Relaxed structures: Pnnm PtO2(100) on Cmcm YBO3(100)

4 cells of PtO2(100) on 1 of YBO3(100), with [001] along [010]; the film is strained by +3.3% and −2.6% in the plane and +0.3% along its normal. The learned potential PET-MAD placed the film on the substrate, for up to three pairs of terminations. DFT then relaxed up to 6 Å on each side of the interface, with the rest of the substrate held and the rest of the film rigid, and the same atoms of each slab alone.

The interface (24 B, 152 O, 40 Pt and 24 Y atoms), relaxed in r2SCAN+rVV10:
240
Lattice="6.5191 0 0 0 8.8158 0 0 0 57.6" pbc="T T F"
O 2.041 0.922 6.574
O 2.041 3.487 6.576
O 4.481 5.329 6.572
O 4.48 7.894 6.572
Y -0.001 0 6.903
Y 0.003 4.41 6.902
B 1.791 2.205 7.139
B 4.728 6.612 7.137
O 0.221 2.204 7.314
O 6.301 6.612 7.314
Y 3.259 0 8.367
Y 3.26 4.408 8.37
O 2.461 2.203 8.517
O 4.06 6.611 8.515
O 5.298 0.928 8.606
B 5.988 2.205 8.61
O 5.303 3.486 8.608
O 1.223 5.336 8.608
B 0.532 6.613 8.611
O 1.217 7.893 8.609
O 0.357 2.203 9.786
O 6.162 6.61 9.787
B 1.883 2.203 9.913
B 4.636 6.611 9.912
Y 0 0 10.532
O 2.224 0.961 10.536
O 2.225 3.446 10.534
Y 0 4.407 10.532
O 4.294 5.369 10.535
O 4.295 7.854 10.534
O 5.487 0.953 12.233
O 5.487 3.455 12.233
O 1.032 5.361 12.233
O 1.032 7.862 12.233
Y 3.26 0 12.29
Y 3.26 4.408 12.29
B 5.127 2.204 12.852
B 1.392 6.612 12.852
O 3.627 2.204 12.987
O 2.892 6.612 12.987
Y 0 0 14.218
O 2.052 0.935 14.218
B 2.76 2.204 14.218
O 5.753 2.204 14.218
O 2.052 3.472 14.218
Y 0 4.408 14.218
O 4.467 5.343 14.218
O 0.766 6.612 14.218
B 3.759 6.612 14.218
O 4.467 7.88 14.218
O 3.627 2.204 15.448
O 2.892 6.612 15.448
B 5.127 2.204 15.583
B 1.392 6.612 15.583
Y 3.26 0 16.145
Y 3.26 4.408 16.145
O 5.487 0.953 16.202
O 5.487 3.455 16.202
O 1.032 5.361 16.202
O 1.032 7.862 16.202
Y 0 0 17.945
O 2.228 0.953 17.888
O 2.228 3.455 17.888
Y 0 4.408 17.945
O 4.291 5.361 17.888
O 4.291 7.862 17.888
B 1.868 2.204 18.506
B 4.651 6.612 18.506
O 0.368 2.204 18.641
O 6.152 6.612 18.641
Y 3.26 0 19.872
O 5.312 0.935 19.872
O 2.494 2.204 19.872
B 6.02 2.204 19.872
O 5.312 3.472 19.872
Y 3.26 4.408 19.872
O 1.207 5.343 19.872
B 0.499 6.612 19.872
O 4.026 6.612 19.872
O 1.207 7.88 19.872
O 0.368 2.204 21.102
O 6.152 6.612 21.102
B 1.868 2.204 21.238
B 4.651 6.612 21.238
Y 0 0 21.799
Y 0 4.408 21.799
O 2.228 0.953 21.856
O 2.228 3.455 21.856
O 4.291 5.361 21.856
O 4.291 7.862 21.856
O 5.457 0.964 23.539
O 1.062 5.372 23.539
Y 3.274 0.085 23.59
O 5.621 3.41 23.625
Y 3.245 4.493 23.59
O 0.898 7.818 23.625
B 5.137 2.187 24.205
B 1.382 6.595 24.205
O 3.657 2.329 24.275
O 2.862 6.737 24.274
O 1.922 1.104 25.191
O 4.597 5.512 25.191
B 2.695 2.259 25.432
B 3.824 6.667 25.432
O 2.053 3.588 25.54
Y 6.423 4.372 25.498
O 4.466 7.996 25.54
Y 0.096 8.78 25.498
O 5.671 2.043 25.661
O 0.848 6.45 25.661
O 3.442 2.092 26.696
O 3.077 6.5 26.696
B 4.938 2.338 26.936
B 1.582 6.746 26.935
O 5.152 3.711 27.233
O 1.367 8.119 27.233
Y 3.077 4.321 27.443
Y 3.441 8.729 27.443
O 5.221 1.308 27.966
O 1.298 5.716 27.965
O 0.15 3.132 29.207
O 3.316 3.12 29.236
O 3.203 7.528 29.236
O 6.37 7.54 29.207
Pt 5.019 2.172 29.827
Pt 1.5 6.58 29.826
Pt 1.677 2.163 29.968
Pt 4.843 6.572 29.968
O 3.331 1.067 30.449
O 3.189 5.475 30.449
O 0.078 1.082 30.463
O 6.441 5.489 30.462
O 1.641 3.304 31.542
O 4.9 3.276 31.498
O 1.62 7.682 31.498
O 4.878 7.713 31.542
Pt 3.253 4.343 32.095
Pt 6.505 4.349 32.106
Pt 0.016 8.756 32.107
Pt 3.265 8.751 32.094
O 1.639 0.964 32.742
O 4.894 0.97 32.735
O 1.626 5.38 32.735
O 4.881 5.371 32.742
O 0.001 3.176 33.718
O 3.267 3.181 33.726
O 3.253 7.589 33.725
O 6.518 7.584 33.719
Pt 1.633 2.145 34.351
Pt 4.889 2.144 34.35
Pt 1.63 6.552 34.35
Pt 4.886 6.553 34.351
O 0 1.114 34.981
O 3.26 1.114 34.981
O 0 5.522 34.981
O 3.26 5.522 34.981
O 1.63 3.317 35.957
O 4.89 3.317 35.957
O 1.63 7.724 35.957
O 4.89 7.724 35.957
Pt 0 4.351 36.597
Pt 3.259 4.351 36.597
Pt 0 8.759 36.597
Pt 3.259 8.759 36.597
O 1.628 0.979 37.236
O 4.888 0.979 37.236
O 1.628 5.387 37.236
O 4.888 5.387 37.236
O 3.257 3.182 38.216
O 6.517 3.182 38.216
O 3.257 7.59 38.216
O 6.517 7.59 38.216
Pt 1.629 2.148 38.855
Pt 4.888 2.148 38.855
Pt 1.629 6.556 38.855
Pt 4.888 6.556 38.855
O 0 1.114 39.495
O 3.26 1.114 39.495
O 0 5.522 39.495
O 3.26 5.522 39.495
O 1.63 3.317 40.471
O 4.89 3.317 40.471
O 1.63 7.724 40.471
O 4.89 7.724 40.471
Pt 0 4.351 41.111
Pt 3.259 4.351 41.111
Pt 0 8.759 41.111
Pt 3.259 8.759 41.111
O 1.628 0.979 41.75
O 4.888 0.979 41.75
O 1.628 5.387 41.75
O 4.888 5.387 41.75
O 3.257 3.182 42.73
O 6.517 3.182 42.73
O 3.257 7.59 42.73
O 6.517 7.59 42.73
Pt 1.629 2.148 43.369
Pt 4.888 2.148 43.369
Pt 1.629 6.556 43.369
Pt 4.888 6.556 43.369
O 0 1.114 44.009
O 3.26 1.114 44.009
O 0 5.522 44.009
O 3.26 5.522 44.009
O 1.63 3.317 44.986
O 4.89 3.317 44.986
O 1.63 7.724 44.986
O 4.89 7.724 44.986
Pt 0 4.351 45.625
Pt 3.259 4.351 45.625
Pt 0 8.759 45.625
Pt 3.259 8.759 45.625
O 1.63 0.959 46.287
O 4.889 0.959 46.287
O 1.63 5.367 46.287
O 4.889 5.367 46.287
O 3.258 3.164 47.218
O 6.518 3.164 47.218
O 3.258 7.572 47.218
O 6.518 7.572 47.218
Pt 1.629 2.146 47.888
Pt 4.888 2.146 47.888
Pt 1.629 6.554 47.888
Pt 4.888 6.554 47.888
O 0.001 1.109 48.553
O 3.261 1.109 48.553
O 0.001 5.517 48.553
O 3.261 5.517 48.553
O 1.626 3.301 49.487
O 4.886 3.301 49.487
O 1.626 7.709 49.487
O 4.886 7.709 49.487
Pt 3.257 4.341 50.135
Pt 6.516 4.341 50.135
Pt 3.257 8.749 50.135
Pt 6.516 8.749 50.135
O 1.628 0.712 50.983
O 4.888 0.712 50.983
O 1.628 5.12 50.983
O 4.888 5.12 50.983

The strained slab of Pnnm PtO2(100) alone (80 O and 40 Pt atoms), relaxed in r2SCAN+rVV10:
120
Lattice="6.5191 0 0 0 8.8158 0 0 0 35.84" pbc="T T F"
O 3.258 2.883 6.894
O 6.517 2.883 6.894
O 3.257 7.29 6.895
O 6.518 7.29 6.894
Pt 1.627 2.148 7.788
Pt 4.887 2.148 7.787
Pt 1.628 6.555 7.788
Pt 4.887 6.556 7.787
O 3.257 1.101 8.427
O 6.517 1.101 8.428
O 3.258 5.509 8.427
O 6.517 5.508 8.427
O 1.629 3.327 9.383
O 4.888 3.326 9.383
O 1.628 7.734 9.384
O 4.888 7.735 9.383
Pt 3.258 4.357 10.035
Pt 6.518 4.357 10.034
Pt 3.258 8.765 10.035
Pt 6.518 8.765 10.035
O 1.628 0.959 10.688
O 4.888 0.959 10.688
O 1.628 5.367 10.688
O 4.888 5.367 10.688
O 3.258 3.174 11.647
O 6.518 3.174 11.647
O 3.258 7.582 11.647
O 6.518 7.581 11.647
Pt 1.628 2.149 12.285
Pt 4.888 2.148 12.285
Pt 1.629 6.556 12.285
Pt 4.888 6.556 12.285
O 3.258 1.118 12.916
O 6.518 1.118 12.916
O 3.258 5.526 12.916
O 6.518 5.526 12.916
O 1.629 3.321 13.892
O 4.888 3.321 13.892
O 1.629 7.729 13.892
O 4.888 7.729 13.892
Pt 3.258 4.355 14.531
Pt 6.517 4.355 14.531
Pt 3.258 8.763 14.531
Pt 6.517 8.763 14.531
O 1.627 0.983 15.17
O 4.886 0.983 15.17
O 1.627 5.391 15.17
O 4.886 5.391 15.17
O 3.256 3.187 16.15
O 6.516 3.187 16.15
O 3.256 7.595 16.15
O 6.516 7.595 16.15
Pt 1.627 2.152 16.789
Pt 4.887 2.152 16.789
Pt 1.627 6.56 16.789
Pt 4.887 6.56 16.789
O 3.258 1.118 17.43
O 6.518 1.118 17.43
O 3.258 5.526 17.43
O 6.518 5.526 17.43
O 1.629 3.321 18.406
O 4.888 3.321 18.406
O 1.629 7.729 18.406
O 4.888 7.729 18.406
Pt 3.258 4.355 19.045
Pt 6.517 4.355 19.045
Pt 3.258 8.763 19.045
Pt 6.517 8.763 19.045
O 1.627 0.983 19.684
O 4.886 0.983 19.684
O 1.627 5.391 19.684
O 4.886 5.391 19.684
O 3.256 3.187 20.664
O 6.516 3.187 20.664
O 3.256 7.595 20.664
O 6.516 7.595 20.664
Pt 1.627 2.152 21.303
Pt 4.887 2.152 21.303
Pt 1.627 6.56 21.303
Pt 4.887 6.56 21.303
O 3.258 1.118 21.944
O 6.518 1.118 21.944
O 3.258 5.526 21.944
O 6.518 5.526 21.944
O 1.629 3.321 22.92
O 4.888 3.321 22.92
O 1.629 7.729 22.92
O 4.888 7.729 22.92
Pt 3.258 4.355 23.559
Pt 6.517 4.355 23.559
Pt 3.258 8.763 23.559
Pt 6.517 8.763 23.559
O 1.628 0.963 24.221
O 4.888 0.963 24.221
O 1.628 5.371 24.221
O 4.888 5.371 24.221
O 3.257 3.168 25.152
O 6.516 3.168 25.152
O 3.257 7.576 25.152
O 6.516 7.576 25.152
Pt 1.627 2.15 25.823
Pt 4.887 2.15 25.823
Pt 1.627 6.558 25.823
Pt 4.887 6.558 25.823
O 0 1.113 26.487
O 3.259 1.113 26.487
O 0 5.521 26.487
O 3.259 5.521 26.487
O 1.625 3.305 27.422
O 4.884 3.305 27.422
O 1.625 7.713 27.422
O 4.884 7.713 27.422
Pt 3.255 4.345 28.069
Pt 6.515 4.345 28.069
Pt 3.255 8.753 28.069
Pt 6.515 8.753 28.069
O 1.627 0.717 28.918
O 4.886 0.717 28.918
O 1.627 5.125 28.918
O 4.886 5.125 28.918
